Relaxed structures: Imm2 Cu2SnTe3(101) on Fm-3m Au(111)

1 cell of Cu2SnTe3(101) on 7 of Au(111), with [10-1] along [2-31]; the film is strained by +3.4% and +3.1% in the plane and −2.2% along its normal. The learned potential PET-MAD placed the film on the substrate, for up to three pairs of terminations. DFT then relaxed up to 6 Å on each side of the interface, with the rest of the substrate held and the rest of the film rigid, and the same atoms of each slab alone.

The interface (35 Au, 8 Cu, 4 Sn and 12 Te atoms), relaxed in r2SCAN+rVV10:
59
Lattice="-1.4537 7.5535 0 -5.8147 -5.0357 0 0 0 38.4" pbc="T T F"
Au -5.813 -3.36 7.667
Au -4.359 -0.842 7.667
Au -1.452 -0.842 7.667
Au -5.813 1.676 7.667
Au -2.906 1.676 7.667
Au -4.359 4.194 7.667
Au -1.452 4.194 7.667
Au -4.361 -2.522 10.095
Au -5.814 -0.004 10.095
Au -2.907 -0.004 10.095
Au -4.361 2.514 10.095
Au -1.454 2.514 10.095
Au -2.907 5.032 10.095
Au -1.453 7.55 10.095
Au -5.815 -1.679 12.466
Au -2.907 -1.679 12.466
Au -4.361 0.839 12.466
Au -1.454 0.839 12.466
Au -5.815 3.357 12.466
Au -2.907 3.357 12.466
Au -1.454 5.875 12.466
Au -5.815 -3.347 14.827
Au -4.337 -0.828 14.844
Au -1.453 -0.801 14.806
Au -5.817 1.675 14.846
Au -4.382 4.186 14.808
Au -1.419 4.192 14.807
Au -2.912 1.708 14.85
Au -2.898 5.055 17.028
Au -4.368 -2.492 17.243
Au -7.225 2.546 17.248
Au -5.814 0.016 17.258
Au -2.913 0.011 17.265
Au -4.343 2.524 17.286
Au -1.434 2.495 17.265
Cu -5.747 -3.344 19.376
Cu -4.428 0.837 19.391
Sn -2.869 4.857 19.604
Te -1.96 0.147 20.213
Te -6.055 -0.953 20.457
Te -5.021 3.167 20.469
Cu -6.205 -0.879 23.039
Sn -1.888 -0.152 23.062
Cu -4.874 3.295 23.051
Te -2.421 2.628 23.698
Te -3.993 -1.876 23.912
Te -6.557 1.536 23.907
Cu -3.9 -1.67 26.47
Cu -6.718 1.705 26.461
Sn -2.377 2.404 26.558
Te -2.913 5.178 27.149
Te -5.598 -3.44 27.355
Te -4.486 0.695 27.352
Cu -5.772 -3.377 29.941
Cu -4.354 0.813 29.939
Sn -2.886 5.032 30.039
Te -6.143 -0.911 30.738
Te -1.948 0.148 30.716
Te -4.925 3.243 30.739

The strained slab of Imm2 Cu2SnTe3(101) alone (8 Cu, 4 Sn and 12 Te atoms), relaxed in r2SCAN+rVV10:
24
Lattice="-1.4537 7.5535 0 -5.8147 -5.0357 0 0 0 25.6" pbc="T T F"
Sn -2.861 4.907 6.964
Cu -5.764 -3.362 8.159
Te -1.929 0.062 8.186
Cu -4.37 0.831 8.161
Te -6.213 -0.886 8.341
Te -4.857 3.3 8.348
Cu -6.219 -0.879 10.905
Cu -4.852 3.308 10.912
Sn -1.877 -0.163 10.992
Te -2.418 2.634 11.62
Te -3.989 -1.866 11.812
Te -6.553 1.546 11.807
Cu -3.896 -1.66 14.37
Cu -6.714 1.715 14.361
Sn -2.372 2.414 14.458
Te -2.909 5.189 15.049
Te -5.594 -3.43 15.255
Te -4.482 0.705 15.252
Cu -5.768 -3.367 17.841
Cu -4.35 0.823 17.84
Sn -2.882 5.042 17.939
Te -6.139 -0.901 18.638
Te -1.944 0.159 18.616
Te -4.92 3.253 18.639
